Relaxed structures: Fm-3m Pd(110) on Pnma Sb2S3(100)

4 cells of Pd(110) on 1 of Sb2S3(100), with [001] along [010]; the film is strained by +1.8% and −1.5% in the plane and +0.4% along its normal. The learned potential PET-MAD placed the film on the substrate, for up to three pairs of terminations. DFT then relaxed up to 6 Å on each side of the interface, with the rest of the substrate held and the rest of the film rigid, and the same atoms of each slab alone.

The interface (Pd36S24Sb16), relaxed in r2SCAN+rVV10:
76
Lattice="3.8389 0 0 0 11.2201 0 0 0 48" pbc="T T F"
S 0.951 2.081 7.177
Sb 2.872 0.428 7.867
S 2.871 4.945 7.918
S 0.956 9.772 8.994
Sb 0.952 3.829 9.105
Sb 2.875 7.598 9.855
S 2.874 1.307 10.137
S 0.954 6.249 10.889
Sb 0.949 10.801 11.23
S 2.873 9.023 11.906
S 0.96 3.47 12.908
Sb 2.879 5.224 13.56
S 2.879 0.681 13.832
S 0.96 6.979 14.68
Sb 0.96 1.948 14.925
Sb 2.879 9.272 15.581
S 2.879 4.241 15.826
S 0.96 10.539 16.674
Sb 0.96 5.997 16.946
S 2.879 7.751 17.599
S 0.96 2.14 18.629
Sb 2.879 0.387 19.282
S 2.879 4.929 19.553
S 0.96 9.851 20.402
Sb 0.96 3.662 20.647
Sb 2.879 7.558 21.303
S 2.879 1.369 21.547
S 0.96 6.291 22.396
Sb 0.96 10.834 22.668
S 2.879 9.08 23.32
S 0.944 3.568 24.294
Sb 2.86 5.343 25.105
S 2.865 0.754 25.189
S 0.944 6.859 26.264
Sb 0.944 2.251 26.369
Sb 2.865 9.93 26.547
S 2.864 3.962 27.272
Sb 0.938 6.382 28.736
S 0.937 1.141 29.11
S 0.945 9.271 29.064
Pd 2.86 10.791 29.054
Pd 2.857 4.917 29.66
Pd 2.857 2.262 29.935
Pd 2.857 7.771 29.888
Pd 0.937 3.615 31.249
Pd 0.936 9.238 31.335
Pd 0.937 0.773 31.368
Pd 0.936 6.372 31.365
Pd 2.856 2.213 32.72
Pd 2.856 4.983 32.676
Pd 2.856 7.785 32.727
Pd 2.856 10.614 32.687
Pd 0.936 9.21 34.037
Pd 0.936 0.79 34.069
Pd 0.936 3.603 34.059
Pd 0.936 6.396 34.098
Pd 2.856 2.198 35.463
Pd 2.856 5.003 35.463
Pd 2.856 7.808 35.463
Pd 2.856 10.613 35.463
Pd 0.937 0.795 36.812
Pd 0.937 3.6 36.812
Pd 0.937 6.405 36.812
Pd 0.937 9.21 36.812
Pd 2.857 2.199 38.189
Pd 2.857 5.004 38.189
Pd 2.857 7.809 38.189
Pd 2.857 10.614 38.189
Pd 0.938 0.795 39.602
Pd 0.938 3.6 39.602
Pd 0.938 6.405 39.602
Pd 0.938 9.21 39.602
Pd 2.858 2.196 40.874
Pd 2.858 5.001 40.874
Pd 2.858 7.806 40.874
Pd 2.858 10.611 40.874

The strained slab of Fm-3m Pd(110) alone (Pd36), relaxed in r2SCAN+rVV10:
36
Lattice="3.8389 0 0 0 11.2201 0 0 0 24" pbc="T T F"
Pd 2.854 2.193 6.593
Pd 2.854 4.997 6.594
Pd 2.854 7.801 6.593
Pd 2.854 10.607 6.593
Pd 0.934 0.789 7.845
Pd 0.934 3.594 7.847
Pd 0.934 6.399 7.846
Pd 0.934 9.204 7.846
Pd 2.853 2.189 9.263
Pd 2.853 4.995 9.263
Pd 2.853 7.8 9.263
Pd 2.853 10.605 9.262
Pd 0.934 0.787 10.634
Pd 0.934 3.592 10.634
Pd 0.934 6.397 10.634
Pd 0.934 9.202 10.634
Pd 2.853 2.19 12.008
Pd 2.853 4.995 12.008
Pd 2.853 7.8 12.008
Pd 2.853 10.605 12.008
Pd 0.935 0.788 13.358
Pd 0.935 3.593 13.358
Pd 0.935 6.398 13.358
Pd 0.935 9.203 13.358
Pd 2.854 2.191 14.735
Pd 2.854 4.996 14.735
Pd 2.854 7.801 14.735
Pd 2.854 10.606 14.735
Pd 0.936 0.787 16.148
Pd 0.936 3.592 16.148
Pd 0.936 6.397 16.148
Pd 0.936 9.202 16.148
Pd 2.856 2.188 17.42
Pd 2.856 4.993 17.42
Pd 2.856 7.798 17.42
Pd 2.856 10.603 17.42
